Relaxed surfaces of AlZn3CuPt9Ni2 (Pmmm)

Miller indices refer to the conventional cell with roughly a = 5.5 Å, b = 5.5 Å, c = 7.3 Å. A slab's termination, or an adsorbate's site, needn't be the most stable one. Unless it was free, the lattice is the bulk crystal's, which may come from another functional.

A (101) slab (6 Al, 6 Cu, 12 Ni, 54 Pt and 18 Zn atoms), relaxed in r2SCAN with the first 32 atoms held:
96
Lattice="5.5508 0 0 0 18.2751 0 0 0 25.3037" pbc="T T F"
Pt 1.367 7.379 11.521
Pt 4.184 7.379 11.521
Pt 1.367 16.517 11.521
Pt 4.184 16.517 11.521
Zn 0 0.497 11.56
Ni 2.775 0.497 11.56
Pt 1.367 2.753 11.6
Pt 4.184 2.753 11.6
Cu 0 5.066 11.56
Zn 2.775 5.066 11.56
Zn 0 9.635 11.56
Ni 2.775 9.635 11.56
Pt 1.367 11.89 11.6
Pt 4.184 11.89 11.6
Cu 0 14.204 11.56
Zn 2.775 14.204 11.56
Pt 1.367 9.085 13.748
Pt 4.184 9.085 13.748
Pt 1.367 18.222 13.748
Pt 4.184 18.222 13.748
Ni 0 2.186 13.765
Zn 2.775 2.186 13.765
Pt 1.367 4.425 13.783
Pt 4.184 4.425 13.783
Al 0 6.755 13.765
Pt 2.775 6.755 13.765
Ni 0 11.324 13.765
Zn 2.775 11.324 13.765
Pt 1.367 13.562 13.783
Pt 4.184 13.562 13.783
Al 0 15.892 13.765
Pt 2.775 15.892 13.765
Zn 2.775 1.656 7.14
Zn 0 6.23 7.056
Zn 2.775 10.794 7.14
Zn 0 15.367 7.056
Cu 0 1.611 7.151
Pt 1.35 3.924 7.18
Pt 4.201 3.924 7.18
Ni 2.775 6.214 7.187
Pt 1.384 8.444 7.234
Pt 4.167 8.444 7.234
Cu 0 10.749 7.151
Pt 1.35 13.062 7.18
Pt 4.201 13.062 7.18
Ni 2.775 15.351 7.187
Pt 1.384 17.582 7.234
Pt 4.167 17.582 7.234
Pt 1.357 5.731 9.342
Pt 4.193 5.731 9.342
Pt 1.357 14.868 9.342
Pt 4.193 14.868 9.342
Pt 1.37 1.08 9.382
Pt 4.18 1.08 9.382
Al 0 3.389 9.372
Pt 2.775 3.406 9.385
Ni 0 7.96 9.362
Zn 2.775 7.967 9.374
Pt 1.37 10.217 9.382
Pt 4.18 10.217 9.382
Al 0 12.527 9.372
Pt 2.775 12.544 9.385
Ni 0 17.098 9.362
Zn 2.775 17.105 9.374
Pt 1.375 1.573 15.931
Pt 4.175 1.573 15.931
Zn 0 3.838 15.942
Cu 0 8.407 15.931
Pt 1.375 10.71 15.931
Pt 4.175 10.71 15.931
Zn 0 12.976 15.942
Cu 0 17.544 15.931
Ni 2.775 3.863 15.965
Pt 1.375 6.099 16
Pt 4.176 6.099 16
Zn 2.775 8.43 15.96
Ni 2.775 13 15.965
Pt 1.375 15.237 16
Pt 4.176 15.237 16
Zn 2.775 17.568 15.96
Al 0 1.016 18.075
Pt 1.378 3.395 18.093
Pt 4.172 3.395 18.093
Ni 0 5.617 18.092
Pt 1.373 7.872 18.113
Pt 4.178 7.872 18.113
Al 0 10.153 18.075
Pt 1.378 12.533 18.093
Pt 4.172 12.533 18.093
Ni 0 14.755 18.092
Pt 1.373 17.01 18.113
Pt 4.178 17.01 18.113
Pt 2.775 1.048 18.247
Pt 2.775 10.185 18.247
Zn 2.775 5.605 18.26
Zn 2.775 14.743 18.26

A (011) slab (6 Al, 6 Cu, 12 Ni, 54 Pt and 18 Zn atoms), relaxed in r2SCAN with the first 32 atoms held:
96
Lattice="5.5553 0 0 0 18.2696 0 0 0 25.298" pbc="T T F"
Pt 1.403 1.742 11.518
Pt 4.153 1.742 11.518
Pt 0 4.075 11.53
Zn 2.778 4.075 11.53
Pt 1.403 6.409 11.542
Pt 4.153 6.409 11.542
Zn 0 8.643 11.53
Ni 2.778 8.643 11.53
Pt 1.403 10.877 11.518
Pt 4.153 10.877 11.518
Pt 0 13.21 11.53
Zn 2.778 13.21 11.53
Pt 1.403 15.544 11.542
Pt 4.153 15.544 11.542
Zn 0 17.778 11.53
Ni 2.778 17.778 11.53
Pt 1.403 0.081 13.689
Pt 4.153 0.081 13.689
Al 0 2.389 13.734
Cu 2.778 2.389 13.734
Ni 0 6.956 13.734
Zn 2.778 6.956 13.734
Pt 1.403 9.216 13.689
Pt 4.153 9.216 13.689
Al 0 11.524 13.734
Cu 2.778 11.524 13.734
Ni 0 16.091 13.734
Zn 2.778 16.091 13.734
Pt 1.403 4.697 13.78
Pt 4.153 4.697 13.78
Pt 1.403 13.832 13.78
Pt 4.153 13.832 13.78
Zn 0 2.981 7.039
Pt 0 7.57 7.031
Zn 0 12.116 7.039
Pt 0 16.705 7.031
Zn 2.778 7.542 7.076
Zn 2.778 16.677 7.076
Pt 1.394 0.782 7.219
Pt 4.161 0.782 7.219
Ni 2.778 2.991 7.213
Pt 1.388 5.248 7.233
Pt 4.168 5.248 7.233
Pt 1.394 9.917 7.219
Pt 4.161 9.917 7.219
Ni 2.778 12.126 7.213
Pt 1.388 14.383 7.233
Pt 4.168 14.383 7.233
Ni 0 1.174 9.343
Pt 1.394 3.42 9.294
Pt 4.162 3.42 9.294
Ni 0 10.309 9.343
Pt 1.394 12.555 9.294
Pt 4.162 12.555 9.294
Zn 2.778 1.146 9.369
Al 0 5.746 9.362
Cu 2.778 5.729 9.382
Pt 1.397 8.007 9.35
Pt 4.159 8.007 9.35
Zn 2.778 10.281 9.369
Al 0 14.881 9.362
Cu 2.778 14.863 9.382
Pt 1.397 17.142 9.35
Pt 4.159 17.142 9.35
Pt 0 0.74 15.906
Zn 2.778 0.717 15.931
Zn 0 5.285 15.939
Ni 2.778 5.279 15.943
Pt 1.403 7.522 15.892
Pt 4.153 7.522 15.892
Pt 0 9.875 15.906
Zn 2.778 9.852 15.931
Zn 0 14.419 15.939
Ni 2.778 14.414 15.943
Pt 1.403 16.656 15.892
Pt 4.153 16.656 15.892
Pt 1.411 3.065 15.956
Pt 4.144 3.065 15.956
Pt 1.411 12.2 15.956
Pt 4.144 12.2 15.956
Al 0 8.163 18.01
Al 0 17.297 18.01
Pt 1.411 1.274 18.142
Pt 4.144 1.274 18.142
Ni 0 3.579 18.124
Pt 1.39 5.836 18.08
Pt 4.166 5.836 18.08
Cu 2.778 8.127 18.126
Pt 1.411 10.409 18.142
Pt 4.144 10.409 18.142
Ni 0 12.714 18.124
Pt 1.39 14.971 18.08
Pt 4.166 14.971 18.08
Cu 2.778 17.262 18.126
Zn 2.778 3.593 18.23
Zn 2.778 12.728 18.23

A (201) slab (4 Al, 4 Cu, 8 Ni, 36 Pt and 12 Zn atoms, net moment 0.1 μB), relaxed in r2SCAN with the first 28 atoms held:
64
Lattice="5.5508 0 0 0 15.5369 0 0 0 24.6218" pbc="T T F"
Al 0 1.986 10.349
Pt 2.775 1.986 10.349
Cu 0 9.755 10.349
Zn 2.775 9.755 10.349
Pt 1.367 4.225 10.993
Pt 4.184 4.225 10.993
Pt 1.367 11.984 10.968
Pt 4.184 11.984 10.968
Ni 0 6.367 11.646
Zn 2.775 6.367 11.646
Zn 0 14.136 11.646
Ni 2.775 14.136 11.646
Pt 1.367 0.75 12.324
Pt 4.184 0.75 12.324
Pt 1.367 8.509 12.298
Pt 4.184 8.509 12.298
Cu 0 2.979 12.943
Zn 2.775 2.979 12.943
Al 0 10.748 12.943
Pt 2.775 10.748 12.943
Pt 1.367 5.209 13.562
Pt 4.184 5.209 13.562
Pt 1.367 12.987 13.587
Pt 4.184 12.987 13.587
Zn 0 7.36 14.24
Ni 2.775 7.36 14.24
Ni 0 15.129 14.24
Zn 2.775 15.129 14.24
Pt 1.363 6.604 7.247
Pt 4.188 6.604 7.247
Pt 2.775 8.818 7.687
Cu 0 1.014 7.943
Zn 2.775 1.027 7.904
Al 0 8.777 7.868
Pt 1.367 3.158 8.388
Pt 4.184 3.158 8.388
Pt 1.374 10.947 8.452
Pt 4.177 10.947 8.452
Zn 2.775 13.13 8.93
Zn 0 5.298 8.997
Ni 2.775 5.31 9.009
Ni 0 13.092 9.089
Pt 1.383 15.194 9.657
Pt 4.167 15.194 9.657
Pt 1.375 7.528 9.772
Pt 4.176 7.528 9.772
Pt 1.362 1.749 14.836
Pt 4.189 1.749 14.836
Pt 1.378 9.599 14.968
Pt 4.173 9.599 14.968
Pt 2.775 4.025 15.609
Al 0 4.052 15.588
Zn 2.775 11.743 15.581
Cu 0 11.751 15.565
Pt 1.39 6.28 16.149
Pt 4.161 6.28 16.149
Pt 1.383 13.955 16.127
Pt 4.168 13.955 16.127
Ni 0 8.323 16.649
Ni 2.775 0.496 16.749
Zn 2.775 8.363 16.753
Zn 0 0.428 16.919
Pt 1.348 2.578 17.354
Pt 4.203 2.578 17.354

A (021) slab (4 Al, 4 Cu, 8 Ni, 36 Pt and 12 Zn atoms, net moment 0.1 μB), relaxed in r2SCAN with the first 28 atoms held:
64
Lattice="5.5553 0 0 0 15.5353 0 0 0 24.5495" pbc="T T F"
Pt 0 5.784 10.314
Zn 2.778 5.784 10.314
Al 0 13.552 10.314
Cu 2.778 13.552 10.314
Pt 1.403 11.326 10.926
Pt 4.153 11.326 10.926
Pt 1.403 3.543 10.965
Pt 4.153 3.543 10.965
Zn 0 1.405 11.61
Ni 2.778 1.405 11.61
Ni 0 9.172 11.61
Zn 2.778 9.172 11.61
Pt 1.403 7.019 12.294
Pt 4.153 7.019 12.294
Pt 1.403 14.801 12.255
Pt 4.153 14.801 12.255
Al 0 4.793 12.906
Cu 2.778 4.793 12.906
Pt 0 12.56 12.906
Zn 2.778 12.56 12.906
Pt 1.403 2.567 13.518
Pt 4.153 2.567 13.518
Pt 1.403 10.319 13.557
Pt 4.153 10.319 13.557
Ni 0 0.413 14.202
Zn 2.778 0.413 14.202
Zn 0 8.181 14.202
Ni 2.778 8.181 14.202
Pt 1.384 8.718 7.193
Pt 4.171 8.718 7.193
Cu 2.778 6.643 7.728
Al 0 6.68 7.861
Pt 0 14.528 7.855
Zn 2.778 14.523 7.855
Pt 1.414 4.557 8.358
Pt 4.141 4.557 8.358
Pt 1.412 12.344 8.426
Pt 4.144 12.344 8.426
Zn 2.778 2.389 8.877
Zn 0 10.204 8.86
Ni 0 2.429 9.003
Ni 2.778 10.191 8.979
Pt 1.415 0.337 9.682
Pt 4.141 0.337 9.682
Pt 1.4 8.071 9.739
Pt 4.155 8.071 9.739
Pt 1.396 13.807 14.834
Pt 4.159 13.807 14.834
Pt 1.413 5.953 14.874
Pt 4.142 5.953 14.874
Zn 2.778 3.753 15.544
Al 0 11.498 15.5
Cu 2.778 11.504 15.503
Pt 0 3.757 15.572
Pt 1.391 1.467 16.107
Pt 4.165 1.467 16.107
Pt 1.398 9.354 16.121
Pt 4.158 9.354 16.121
Ni 0 7.262 16.562
Zn 2.778 7.252 16.66
Ni 2.778 14.914 16.71
Zn 0 14.966 16.895
Pt 1.379 12.771 17.261
Pt 4.177 12.771 17.261
